Relaxed crystal structures

Li2SrGeO4 (I-42m), relaxed in HSE06:
{"group": "I-42m", "cell": {"a": 5.254, "c": 6.803}, "sites": [["Ge", "2a", 0, 0, 0], ["Sr", "2b", 0, 0, 0.5], ["Li", "4d", 0, 0.5, 0.25], ["O", "8i", 0.1933, 0.1933, 0.1499]]}

Li2SrGeO4 (Ama2), relaxed in HSE06:
{"group": "Ama2", "cell": {"a": 8.453, "b": 8.872, "c": 5.131}, "sites": [["Sr", "4a", 0, 0, 0], ["Ge", "4b", 0.25, 0.1436, 0.4463], ["O", "4b", 0.25, 0.1332, 0.7882], ["O", "4b", 0.25, 0.9571, 0.3245], ["O", "8c", 0.0836, 0.2322, 0.3088], ["Li", "8c", 0.1182, 0.296, 0.9499]]}

SrBeGeO4 (P63), relaxed in HSE06:
{"group": "P6_3", "cell": {"a": 4.938, "c": 8.552}, "sites": [["Sr", "2a", 0, 0, 0.25], ["Be", "2b", "1/3", "2/3", 0.0752], ["Ge", "2b", "1/3", "2/3", 0.4675], ["O", "2b", "1/3", "2/3", 0.2645], ["O", "6c", 0.3364, 0.3517, 0.0222]]}

SrMgGe2O6 (C2/c), relaxed in HSE06:
{"group": "C2/c", "cell": {"a": 10.248, "b": 9.286, "c": 5.496, "beta": 105.79}, "sites": [["Mg", "4e", 0, 0.9108, 0.25], ["Sr", "4e", 0, 0.3057, 0.25], ["Ge", "8f", 0.2811, 0.0964, 0.2095], ["O", "8f", 0.1071, 0.0827, 0.1295], ["O", "8f", 0.3582, 0.2583, 0.3059], ["O", "8f", 0.354, 0.0188, 0.9791]]}

SrBeGeO4 (Cc), relaxed in HSE06:
{"group": "Cc", "cell": {"a": 5.005, "b": 8.525, "c": 8.332, "beta": 88.57}, "sites": [["Sr", "4a", 0, -0.0017, 0.25], ["Be", "4a", 0.0393, 0.3072, 0.0872], ["Ge", "4a", 0.0374, 0.3458, 0.4756], ["O", "4a", 0.1281, 0.2982, 0.2774], ["O", "4a", 0.19, 0.1531, 1.0042], ["O", "4a", 0.1645, 0.465, 0.0076], ["O", "4a", 0.7161, 0.2834, 0.0945]]}

Li2SrGeO4 (Pmn21), relaxed in HSE06:
{"group": "Pmn2_1", "cell": {"a": 7.44, "b": 5.113, "c": 5.125}, "sites": [["Li", "4b", 0.2466, 0.3094, 0.99], ["Sr", "2a", 0.5, 0.7448, 0.9821], ["Ge", "2a", 0, 0.7944, -0.004], ["O", "4b", 0.1921, 0.657, 0.8534], ["O", "2a", 0, 0.1376, 0.9526], ["O", "2a", 0.5, 0.247, 0.8383]]}

Li2SrGeO4 (Pc), relaxed in HSE06:
{"group": "Pn", "cell": {"a": 6.945, "b": 6.388, "c": 4.992, "beta": 89.67}, "sites": [["Ge", "2a", 0, 0.838, 0], ["Sr", "2a", 0.2169, 0.3626, 0.9489], ["Li", "2a", 0.436, 0.898, 0.0065], ["Li", "2a", 0.7388, 0.2199, 0.0085], ["O", "2a", 0.2231, 0.7401, 0.8844], ["O", "2a", 0.8145, 0.6588, 0.9265], ["O", "2a", 0.9684, 0.095, 0.8813], ["O", "2a", 0.5034, 0.1554, 0.853]]}
